Relaxed surfaces of MgCdTa4O12 (Cmmm)

Miller indices refer to the conventional cell with roughly a = 6.8 Å, b = 6.7 Å, c = 9.3 Å. A slab's termination, or an adsorbate's site, needn't be the most stable one. Unless it was free, the lattice is the bulk crystal's, which may come from another functional.

A (010) slab (4 Cd, 4 Mg, 48 O and 16 Ta atoms), relaxed in r2SCAN:
72
Lattice="6.7916 0 0 0 9.3476 0 0 0 27.8173" pbc="T T F"
O 0 1.618 7.408
O 0 4.674 7.353
O 0 7.729 7.408
Mg 0 0 8.543
Ta 0 3.07 8.462
Ta 0 6.278 8.462
O 2.051 2.865 8.641
O 4.741 2.865 8.641
O 2.051 6.483 8.641
O 4.741 6.483 8.641
O 2.164 0 8.768
O 4.627 0 8.768
Cd 3.396 4.674 8.95
Ta 3.396 1.542 9.099
Ta 3.396 7.805 9.099
O 0 4.674 9.824
O 0 1.702 10.128
O 0 7.646 10.128
O 3.396 1.603 10.932
O 3.396 7.745 10.932
O 3.396 4.674 11.145
Cd 0 4.674 11.916
Ta 0 1.538 12.007
Ta 0 7.809 12.007
O 1.269 0 12.14
O 5.523 0 12.14
O 1.454 2.887 12.209
O 5.338 2.887 12.209
O 1.454 6.461 12.209
O 5.338 6.461 12.209
Mg 3.396 0 12.426
Ta 3.396 3.098 12.432
Ta 3.396 6.249 12.432
O 3.396 4.674 13.617
O 3.396 1.642 13.677
O 3.396 7.705 13.677
O 0 1.642 14.14
O 0 7.705 14.14
O 0 4.674 14.2
Mg 0 0 15.392
Ta 0 3.098 15.385
Ta 0 6.249 15.385
O 1.942 2.887 15.609
O 4.85 2.887 15.609
O 1.942 6.461 15.609
O 4.85 6.461 15.609
O 2.127 0 15.677
O 4.665 0 15.677
Ta 3.396 1.538 15.811
Ta 3.396 7.809 15.811
Cd 3.396 4.674 15.901
O 0 4.674 16.673
O 0 1.603 16.885
O 0 7.745 16.885
O 3.396 1.702 17.689
O 3.396 7.646 17.689
O 3.396 4.674 17.994
Ta 0 1.542 18.719
Ta 0 7.805 18.719
Cd 0 4.674 18.867
O 1.232 0 19.049
O 5.56 0 19.049
O 1.345 2.865 19.176
O 5.447 2.865 19.176
O 1.345 6.483 19.176
O 5.447 6.483 19.176
Mg 3.396 0 19.274
Ta 3.396 3.07 19.355
Ta 3.396 6.278 19.355
O 3.396 1.618 20.409
O 3.396 7.729 20.409
O 3.396 4.674 20.464

A (110) slab (3 Cd, 3 Mg, 36 O and 12 Ta atoms), relaxed in r2SCAN with the first 24 atoms held:
54
Lattice="4.7931 0 0 0 9.3476 0 0 0 28.8744" pbc="T T F"
O 1.467 0 11.726
O 1.354 2.89 11.838
O 1.354 6.457 11.838
O 3.778 1.643 12.243
O 3.778 7.705 12.243
O 3.903 4.674 12.368
Mg 4.756 0 13.224
Ta 4.756 3.065 13.224
Ta 4.756 6.282 13.224
O 0.815 4.674 14.08
O 0.94 1.643 14.205
O 0.94 7.705 14.205
O 3.365 2.89 14.61
O 3.365 6.457 14.61
O 3.252 0 14.722
Ta 2.35 1.533 15.621
Cd 2.35 4.674 15.621
Ta 2.35 7.815 15.621
O 1.448 0 16.519
O 1.335 2.89 16.631
O 1.335 6.457 16.631
O 3.76 1.643 17.036
O 3.76 7.705 17.036
O 3.884 4.674 17.161
O 4.351 1.704 7.367
O 4.351 7.644 7.367
O 3.884 4.674 7.597
Mg 4.74 0 8.379
Ta 4.66 3.109 8.456
Ta 4.66 6.238 8.456
O 1.116 4.674 8.982
O 1.122 1.721 9.377
O 1.122 7.627 9.377
O 3.315 0 9.933
O 3.464 2.92 9.872
O 3.464 6.428 9.872
Ta 2.355 1.517 10.826
Cd 2.28 4.674 10.824
Ta 2.355 7.83 10.826
Mg 4.704 0 17.991
Ta 4.724 3.11 18.018
Ta 4.724 6.238 18.018
O 0.966 1.63 18.945
O 0.871 4.674 18.874
O 0.966 7.718 18.945
O 3.5 2.892 19.461
O 3.5 6.455 19.461
O 3.483 0 19.666
Ta 2.254 1.515 20.302
Ta 2.254 7.833 20.302
Cd 2.302 4.674 20.713
O 1.544 0 21.246
O 1.956 2.768 21.582
O 1.956 6.58 21.582

A (010) slab with H added as an adsorbate (3 Cd, 1 H, 3 Mg, 36 O and 12 Ta atoms, net moment 1 μB), relaxed in RPBE with the first 36 atoms held:
55
Lattice="6.9291 0 0 0 9.4577 0 0 0 24.6249" pbc="T T F"
O 0 1.681 6.306
O 0 7.777 6.306
O 0 4.729 6.354
Mg 0 0 7.352
O 2.111 2.901 7.42
O 4.819 2.901 7.42
Cd 3.465 4.729 7.403
O 2.111 6.556 7.42
O 4.819 6.556 7.42
O 2.219 0 7.488
O 4.711 0 7.488
Ta 0 3.091 7.458
Ta 0 6.367 7.458
Ta 3.465 1.556 7.82
Ta 3.465 7.901 7.82
O 0 4.729 8.866
O 0 1.795 9.085
O 0 7.663 9.085
O 3.465 1.595 9.679
O 3.465 7.863 9.679
O 3.465 4.729 9.8
O 1.284 0 11.062
Mg 3.465 0 11.062
O 5.645 0 11.062
Ta 0 1.552 11.062
O 1.564 2.875 11.062
O 5.366 2.875 11.062
Ta 3.465 3.206 11.062
Cd 0 4.729 11.062
Ta 3.465 6.252 11.062
O 1.564 6.582 11.062
O 5.366 6.582 11.062
Ta 0 7.906 11.062
O 3.465 4.729 12.325
O 3.465 1.595 12.446
O 3.465 7.863 12.446
O 6.919 1.754 13.081
O 6.926 7.679 13.072
O 6.902 4.65 13.253
Ta 3.453 1.615 14.309
Ta 3.455 7.9 14.311
O 2.212 0.038 14.621
Mg 0.034 0.087 14.635
Ta 0.001 3.245 14.556
O 4.684 0.045 14.671
O 2.012 2.872 14.71
Ta 6.916 6.513 14.738
O 4.871 2.877 14.756
O 2.078 6.627 14.752
O 4.836 6.626 14.752
O 6.92 4.788 15.764
Cd 3.461 4.793 15.862
O 6.918 7.909 15.865
O 0.02 1.667 15.951
H 6.192 1.596 16.548

A (010) slab (3 Cd, 3 Mg, 36 O and 12 Ta atoms), relaxed in RPBE with the first 36 atoms held:
54
Lattice="6.9291 0 0 0 9.4577 0 0 0 24.6249" pbc="T T F"
O 0 1.681 6.306
O 0 7.777 6.306
O 0 4.729 6.354
Mg 0 0 7.352
O 2.111 2.901 7.42
O 4.819 2.901 7.42
Cd 3.465 4.729 7.403
O 2.111 6.556 7.42
O 4.819 6.556 7.42
O 2.219 0 7.488
O 4.711 0 7.488
Ta 0 3.091 7.458
Ta 0 6.367 7.458
Ta 3.465 1.556 7.82
Ta 3.465 7.901 7.82
O 0 4.729 8.866
O 0 1.795 9.085
O 0 7.663 9.085
O 3.465 1.595 9.679
O 3.465 7.863 9.679
O 3.465 4.729 9.8
O 1.284 0 11.062
Mg 3.465 0 11.062
O 5.645 0 11.062
Ta 0 1.552 11.062
O 1.564 2.875 11.062
O 5.366 2.875 11.062
Ta 3.465 3.206 11.062
Cd 0 4.729 11.062
Ta 3.465 6.252 11.062
O 1.564 6.582 11.062
O 5.366 6.582 11.062
Ta 0 7.906 11.062
O 3.465 4.729 12.325
O 3.465 1.595 12.446
O 3.465 7.863 12.446
O 6.928 1.797 13.039
O 6.928 7.661 13.039
O 6.926 4.729 13.258
Ta 3.463 1.557 14.305
Ta 3.461 7.901 14.305
O 2.216 0 14.636
O 4.708 0 14.638
O 2.108 2.901 14.705
O 4.816 2.902 14.704
Ta 6.928 3.091 14.665
Cd 3.462 4.729 14.726
Ta 6.926 6.366 14.666
O 2.108 6.555 14.703
O 4.815 6.556 14.705
Mg 6.924 0 14.772
O 6.925 1.681 15.817
O 6.927 4.729 15.772
O 6.927 7.777 15.817
